Relaxed structures from a DFT study of acetic acid adsorbed on amorphous Al2O3 with 7.2 F per nm²

They can include metastable forms and reference structures, such as a clean host or a free molecule. Learned potentials proposed many of the starting structures, and made any amorphous part.

A slab (Al36C2F8H10O55), relaxed in r2SCAN+rVV10 with the first 52 atoms held:
111
Lattice="10.3634 0 0 -0.0736 10.699 0 0 0 32" pbc="T T F"
H 0.559 4.656 5
H 9.607 0.713 5.199
H 5.632 10.403 5.731
O 0.467 5.129 5.829
O 9.748 10.666 5.761
H 9.216 6.821 6.071
O 5.081 10.394 6.52
H 5.85 3.325 6.611
H 1.074 0.032 6.696
O 8.667 6.339 6.703
O 9.895 2.857 6.856
O 7.309 9.059 6.923
O 7.394 1.112 7.008
O 5.21 2.731 7.013
O 2.407 3.369 7.13
Al 9.449 4.684 7.081
Al 1.776 5.05 7.104
O 2.843 6.349 7.106
Al 8.641 10.293 7.097
O 1.708 0.529 7.281
Al 1.059 2.227 7.485
Al 5.694 1.061 7.626
O 7.882 4.029 7.639
O 9.609 8.793 7.656
Al 8.473 2.212 7.85
Al 5.698 9.097 7.78
Al 8.071 7.673 7.858
O 3.776 9.044 8.201
Al 3.864 3.176 8.336
O 0.419 4.942 8.326
O 9.387 0.712 8.424
Al 3.141 7.388 8.432
O 4.031 1.361 8.509
O 6.329 7.542 8.528
Al 2.936 10.63 8.5
O 5.972 10.427 8.972
Al 6.879 4.149 9.114
O 0.801 2.328 9.245
O 5.134 4.168 9.174
Al 10.305 8.272 9.16
O 1.593 7.613 9.329
O 9.011 7.104 9.36
O 7.605 2.534 9.503
O 2.728 4.054 9.619
Al 0.226 0.58 9.739
O 4.096 6.629 9.674
Al 0.954 4.024 9.782
O 1.936 10.629 9.955
O 7.274 5.504 10.122
Al 5.875 6.843 10.183
O 9.971 9.604 10.252
Al 4.009 4.947 10.604
Al 8.879 5.938 10.71
Al 5.889 10.097 10.68
O 10.07 4.599 10.895
Al 8.131 1.848 11.047
Al 1.995 7.236 11.041
O 9.809 1.27 11.228
O 6.338 8.381 11.205
O 7.008 0.569 11.467
O 2.488 5.624 11.536
O 5.216 5.721 11.641
O 0.314 7.436 11.653
Al 2.599 10.431 11.684
O 4.457 10.558 11.655
Al 10.082 9.137 11.901
O 2.776 8.528 11.979
O 8.047 3.243 12.12
O 2.292 1.431 12.325
O 5.208 2.505 12.31
O 8.617 5.908 12.53
O 0.904 10.18 12.588
Al 0.445 1.198 12.749
Al 9.537 4.285 12.732
Al 5.739 0.703 12.927
Al 7.054 8.484 12.938
O 8.837 8.521 12.934
F 0.398 2.994 12.971
Al 3.605 2.33 13.059
Al 6.631 3.179 13.203
Al 2.264 5.22 13.276
Al 9.964 6.951 13.335
Al 5.155 5.968 13.375
O 0.552 5.427 13.481
O 3.182 3.857 13.625
Al 2.767 8.133 13.719
O 6.589 9.994 13.671
O 6.487 7.078 13.827
O 3.479 6.516 13.854
O 9.508 1.137 14.043
O 6.165 4.655 14.004
F 4.266 1.024 14.055
O 6.822 1.679 14.069
F 1.067 7.873 14.146
O 8.705 4.08 14.427
Al 7.645 5.648 14.433
Al 7.906 0.37 14.638
F 3.428 9.288 14.671
F 9.039 6.765 14.858
Al 9.371 2.593 15.146
F 8.229 9.764 15.664
F 0.424 2.902 15.94
F 8.269 1.664 16.118
O 7.184 5.765 16.242
H 7.727 8.245 16.329
C 7.143 6.555 17.199
O 7.419 7.819 17.17
H 6.015 5.264 18.444
C 6.761 6.048 18.545
H 7.651 5.6 18.994
H 6.415 6.853 19.186

A slab (Al36C2F8H10O55), relaxed in r2SCAN+rVV10 with the first 52 atoms held:
111
Lattice="10.3634 0 0 -0.0736 10.699 0 0 0 32" pbc="T T F"
H 0.559 4.656 5
H 9.607 0.713 5.199
H 5.632 10.403 5.731
O 0.467 5.129 5.829
O 9.748 10.666 5.761
H 9.216 6.821 6.071
O 5.081 10.394 6.52
H 5.85 3.325 6.611
H 1.074 0.032 6.696
O 8.667 6.339 6.703
O 9.895 2.857 6.856
O 7.309 9.059 6.923
O 7.394 1.112 7.008
O 5.21 2.731 7.013
O 2.407 3.369 7.13
Al 9.449 4.684 7.081
Al 1.776 5.05 7.104
O 2.843 6.349 7.106
Al 8.641 10.293 7.097
O 1.708 0.529 7.281
Al 1.059 2.227 7.485
Al 5.694 1.061 7.626
O 7.882 4.029 7.639
O 9.609 8.793 7.656
Al 8.473 2.212 7.85
Al 5.698 9.097 7.78
Al 8.071 7.673 7.858
O 3.776 9.044 8.201
Al 3.864 3.176 8.336
O 0.419 4.942 8.326
O 9.387 0.712 8.424
Al 3.141 7.388 8.432
O 4.031 1.361 8.509
O 6.329 7.542 8.528
Al 2.936 10.63 8.5
O 5.972 10.427 8.972
Al 6.879 4.149 9.114
O 0.801 2.328 9.245
O 5.134 4.168 9.174
Al 10.305 8.272 9.16
O 1.593 7.613 9.329
O 9.011 7.104 9.36
O 7.605 2.534 9.503
O 2.728 4.054 9.619
Al 0.226 0.58 9.739
O 4.096 6.629 9.674
Al 0.954 4.024 9.782
O 1.936 10.629 9.955
O 7.274 5.504 10.122
Al 5.875 6.843 10.183
O 9.971 9.604 10.252
Al 4.009 4.947 10.604
Al 8.879 5.938 10.71
Al 5.889 10.097 10.68
O 10.07 4.599 10.895
Al 8.131 1.849 11.047
Al 1.995 7.236 11.041
O 9.809 1.27 11.228
O 6.338 8.381 11.205
O 7.008 0.569 11.467
O 2.488 5.624 11.536
O 5.216 5.721 11.642
O 0.314 7.436 11.653
Al 2.599 10.431 11.684
O 4.457 10.558 11.655
Al 10.082 9.137 11.901
O 2.776 8.528 11.979
O 8.047 3.243 12.12
O 2.292 1.432 12.324
O 5.208 2.505 12.31
O 8.618 5.908 12.53
O 0.905 10.18 12.588
Al 0.445 1.198 12.749
Al 9.537 4.285 12.732
Al 5.74 0.703 12.927
Al 7.054 8.484 12.938
O 8.837 8.521 12.934
F 0.397 2.993 12.971
Al 3.605 2.33 13.059
Al 6.631 3.179 13.204
Al 2.264 5.22 13.276
Al 9.964 6.951 13.335
Al 5.155 5.968 13.375
O 0.552 5.427 13.481
O 3.182 3.857 13.625
Al 2.768 8.133 13.719
O 6.589 9.994 13.671
O 6.487 7.079 13.828
O 3.479 6.516 13.855
O 9.508 1.136 14.043
O 6.165 4.655 14.004
F 4.266 1.024 14.055
O 6.822 1.679 14.069
F 1.067 7.873 14.147
O 8.705 4.08 14.427
Al 7.645 5.648 14.434
Al 7.906 0.37 14.638
F 3.429 9.287 14.672
F 9.039 6.765 14.859
Al 9.372 2.593 15.145
F 8.229 9.763 15.665
F 0.425 2.901 15.939
F 8.27 1.664 16.118
O 7.182 5.766 16.242
H 7.73 8.244 16.33
C 7.134 6.557 17.198
O 7.423 7.818 17.172
H 5.697 5.633 18.428
C 6.698 6.054 18.529
H 7.356 5.236 18.823
H 6.707 6.84 19.276

A slab (Al36C2F8H10O55), relaxed in r2SCAN+rVV10 with the first 52 atoms held:
111
Lattice="10.3634 0 0 -0.0736 10.699 0 0 0 32" pbc="T T F"
H 0.559 4.656 5
H 9.607 0.713 5.199
H 5.632 10.403 5.731
O 0.467 5.129 5.829
O 9.748 10.666 5.761
H 9.216 6.821 6.071
O 5.081 10.394 6.52
H 5.85 3.325 6.611
H 1.074 0.032 6.696
O 8.667 6.339 6.703
O 9.895 2.857 6.856
O 7.309 9.059 6.923
O 7.394 1.112 7.008
O 5.21 2.731 7.013
O 2.407 3.369 7.13
Al 9.449 4.684 7.081
Al 1.776 5.05 7.104
O 2.843 6.349 7.106
Al 8.641 10.293 7.097
O 1.708 0.529 7.281
Al 1.059 2.227 7.485
Al 5.694 1.061 7.626
O 7.882 4.029 7.639
O 9.609 8.793 7.656
Al 8.473 2.212 7.85
Al 5.698 9.097 7.78
Al 8.071 7.673 7.858
O 3.776 9.044 8.201
Al 3.864 3.176 8.336
O 0.419 4.942 8.326
O 9.387 0.712 8.424
Al 3.141 7.388 8.432
O 4.031 1.361 8.509
O 6.329 7.542 8.528
Al 2.936 10.63 8.5
O 5.972 10.427 8.972
Al 6.879 4.149 9.114
O 0.801 2.328 9.245
O 5.134 4.168 9.174
Al 10.305 8.272 9.16
O 1.593 7.613 9.329
O 9.011 7.104 9.36
O 7.605 2.534 9.503
O 2.728 4.054 9.619
Al 0.226 0.58 9.739
O 4.096 6.629 9.674
Al 0.954 4.024 9.782
O 1.936 10.629 9.955
O 7.274 5.504 10.122
Al 5.875 6.843 10.183
O 9.971 9.604 10.252
Al 4.009 4.947 10.604
Al 8.876 5.945 10.698
Al 5.901 10.094 10.686
O 10.064 4.607 10.874
Al 8.135 1.846 11.039
Al 1.99 7.244 11.044
O 9.808 1.256 11.239
O 6.348 8.369 11.207
O 7.022 0.564 11.48
O 2.486 5.632 11.528
O 5.219 5.708 11.642
O 0.316 7.451 11.661
Al 2.604 10.431 11.693
O 4.469 10.55 11.668
Al 10.086 9.144 11.906
O 2.774 8.533 11.984
O 8.049 3.238 12.106
O 2.314 1.43 12.346
O 5.248 2.468 12.348
O 8.628 5.937 12.497
O 0.9 10.194 12.6
Al 9.539 4.306 12.694
Al 0.458 1.216 12.764
Al 5.744 0.694 12.945
F 0.41 3.011 12.88
Al 7.062 8.428 12.94
O 8.848 8.548 12.972
Al 3.631 2.325 13.078
Al 6.674 3.157 13.23
Al 2.266 5.221 13.266
Al 9.959 6.951 13.349
Al 5.151 5.927 13.378
O 0.559 5.434 13.467
O 3.245 3.887 13.58
O 6.621 9.962 13.645
Al 2.769 8.129 13.725
O 6.487 7.033 13.834
O 3.481 6.512 13.86
O 6.163 4.619 14.027
F 4.285 1.018 14.082
O 9.517 1.188 14.099
O 6.859 1.666 14.13
F 1.07 7.873 14.156
O 8.741 4.101 14.362
Al 7.934 0.318 14.509
Al 7.646 5.622 14.487
F 3.44 9.291 14.66
F 9.015 6.74 14.864
Al 9.508 2.701 15.15
F 0.727 2.96 15.584
F 8.144 10.242 15.938
O 7.216 5.547 16.28
F 8.502 2.404 16.483
H 4.373 5.417 16.703
H 7.341 3.275 16.99
C 6.384 4.953 16.995
O 6.527 3.73 17.372
C 5.144 5.626 17.453
H 5.292 6.701 17.501
H 4.798 5.219 18.4

A slab (Al36C2F8H10O55), relaxed in r2SCAN+rVV10 with the first 52 atoms held:
111
Lattice="10.3634 0 0 -0.0736 10.699 0 0 0 32" pbc="T T F"
H 0.559 4.656 5
H 9.607 0.713 5.199
H 5.632 10.403 5.731
O 0.467 5.129 5.829
O 9.748 10.666 5.761
H 9.216 6.821 6.071
O 5.081 10.394 6.52
H 5.85 3.325 6.611
H 1.074 0.032 6.696
O 8.667 6.339 6.703
O 9.895 2.857 6.856
O 7.309 9.059 6.923
O 7.394 1.112 7.008
O 5.21 2.731 7.013
O 2.407 3.369 7.13
Al 9.449 4.684 7.081
Al 1.776 5.05 7.104
O 2.843 6.349 7.106
Al 8.641 10.293 7.097
O 1.708 0.529 7.281
Al 1.059 2.227 7.485
Al 5.694 1.061 7.626
O 7.882 4.029 7.639
O 9.609 8.793 7.656
Al 8.473 2.212 7.85
Al 5.698 9.097 7.78
Al 8.071 7.673 7.858
O 3.776 9.044 8.201
Al 3.864 3.176 8.336
O 0.419 4.942 8.326
O 9.387 0.712 8.424
Al 3.141 7.388 8.432
O 4.031 1.361 8.509
O 6.329 7.542 8.528
Al 2.936 10.63 8.5
O 5.972 10.427 8.972
Al 6.879 4.149 9.114
O 0.801 2.328 9.245
O 5.134 4.168 9.174
Al 10.305 8.272 9.16
O 1.593 7.613 9.329
O 9.011 7.104 9.36
O 7.605 2.534 9.503
O 2.728 4.054 9.619
Al 0.226 0.58 9.739
O 4.096 6.629 9.674
Al 0.954 4.024 9.782
O 1.936 10.629 9.955
O 7.274 5.504 10.122
Al 5.875 6.843 10.183
O 9.971 9.604 10.252
Al 4.009 4.947 10.604
Al 8.876 5.944 10.698
Al 5.901 10.094 10.686
O 10.064 4.607 10.874
Al 8.135 1.846 11.04
Al 1.99 7.244 11.044
O 9.808 1.256 11.238
O 6.348 8.369 11.207
O 7.022 0.564 11.48
O 2.486 5.632 11.528
O 5.219 5.708 11.642
O 0.316 7.452 11.661
Al 2.604 10.431 11.692
O 4.468 10.55 11.667
Al 10.085 9.144 11.906
O 2.774 8.533 11.985
O 8.049 3.238 12.106
O 2.314 1.43 12.346
O 5.249 2.468 12.348
O 8.628 5.937 12.496
O 0.899 10.194 12.6
Al 9.538 4.306 12.694
Al 0.458 1.216 12.763
Al 5.744 0.694 12.945
F 0.409 3.011 12.88
Al 7.062 8.428 12.939
O 8.848 8.548 12.972
Al 3.631 2.325 13.078
Al 6.674 3.157 13.23
Al 2.266 5.221 13.266
Al 9.959 6.951 13.349
Al 5.151 5.926 13.378
O 0.559 5.433 13.467
O 3.245 3.887 13.578
O 6.62 9.961 13.644
Al 2.769 8.129 13.725
O 6.487 7.033 13.834
O 3.481 6.512 13.86
O 6.162 4.619 14.028
F 4.285 1.018 14.082
O 9.517 1.188 14.098
O 6.859 1.666 14.13
F 1.069 7.873 14.156
O 8.741 4.101 14.363
Al 7.934 0.318 14.509
Al 7.646 5.622 14.488
F 3.44 9.291 14.661
F 9.015 6.739 14.863
Al 9.507 2.701 15.149
F 0.726 2.959 15.583
F 8.144 10.241 15.937
O 7.213 5.554 16.28
F 8.501 2.404 16.482
H 4.382 5.457 16.74
H 7.338 3.278 16.984
C 6.389 4.962 17.006
O 6.529 3.735 17.373
C 5.162 5.642 17.487
H 5.326 6.714 17.55
H 4.82 5.224 18.43

A slab (Al36F8H6O53), relaxed in r2SCAN+rVV10 with the first 52 atoms held:
103
Lattice="10.3634 0 0 -0.0736 10.699 0 0 0 28" pbc="T T F"
H 0.559 4.656 5
H 9.607 0.713 5.199
H 5.632 10.403 5.731
O 0.467 5.129 5.829
O 9.748 10.666 5.761
H 9.216 6.821 6.071
O 5.081 10.394 6.52
H 5.85 3.325 6.611
H 1.074 0.032 6.696
O 8.667 6.339 6.703
O 9.895 2.857 6.856
O 7.309 9.059 6.923
O 7.394 1.112 7.008
O 5.21 2.731 7.013
O 2.407 3.369 7.13
Al 9.449 4.684 7.081
Al 1.776 5.05 7.104
O 2.843 6.349 7.106
Al 8.641 10.293 7.097
O 1.708 0.529 7.281
Al 1.059 2.227 7.485
Al 5.694 1.061 7.626
O 7.882 4.029 7.639
O 9.609 8.793 7.656
Al 8.473 2.212 7.85
Al 5.698 9.097 7.78
Al 8.071 7.673 7.858
O 3.776 9.044 8.201
Al 3.864 3.176 8.336
O 0.419 4.942 8.326
O 9.387 0.712 8.424
Al 3.141 7.388 8.432
O 4.031 1.361 8.509
O 6.329 7.542 8.528
Al 2.936 10.63 8.5
O 5.972 10.427 8.972
Al 6.879 4.149 9.114
O 0.801 2.328 9.245
O 5.134 4.168 9.174
Al 10.305 8.272 9.16
O 1.593 7.613 9.329
O 9.011 7.104 9.36
O 7.605 2.534 9.503
O 2.728 4.054 9.619
Al 0.226 0.58 9.739
O 4.096 6.629 9.674
Al 0.954 4.024 9.782
O 1.936 10.629 9.955
O 7.274 5.504 10.122
Al 5.875 6.843 10.183
O 9.971 9.604 10.252
Al 4.009 4.947 10.604
Al 8.883 5.942 10.691
Al 5.891 10.092 10.683
O 10.067 4.608 10.883
Al 8.13 1.837 11.043
Al 1.979 7.24 11.044
O 9.812 1.271 11.224
O 6.341 8.376 11.21
O 7.019 0.553 11.472
O 2.472 5.629 11.525
O 5.211 5.704 11.651
O 0.297 7.429 11.66
Al 2.603 10.424 11.689
O 4.46 10.548 11.661
Al 10.066 9.135 11.905
O 2.76 8.525 11.984
O 8.049 3.244 12.101
O 2.309 1.423 12.335
O 5.237 2.488 12.309
O 8.612 5.896 12.508
O 0.895 10.178 12.584
Al 0.458 1.201 12.746
Al 9.57 4.259 12.692
Al 5.752 0.687 12.948
F 0.456 3.012 12.892
O 8.832 8.493 12.947
Al 3.629 2.33 13.049
Al 7.042 8.49 12.965
Al 6.65 3.153 13.213
Al 2.252 5.225 13.265
Al 5.101 5.926 13.39
Al 9.964 6.967 13.374
O 3.256 3.902 13.549
O 0.539 5.432 13.476
Al 2.743 8.145 13.729
O 6.593 9.992 13.691
O 6.47 7.036 13.781
O 3.447 6.525 13.861
O 9.528 1.194 14.024
O 6.179 4.644 14.025
F 4.279 1.041 14.065
O 6.835 1.67 14.084
Al 7.679 5.64 14.12
F 1.038 7.876 14.166
O 8.702 4.082 14.366
F 3.401 9.331 14.638
Al 7.941 0.395 14.672
F 8.925 6.681 14.862
Al 9.412 2.634 15.136
F 8.34 9.85 15.67
F 0.52 2.994 15.793
F 8.312 1.76 16.125
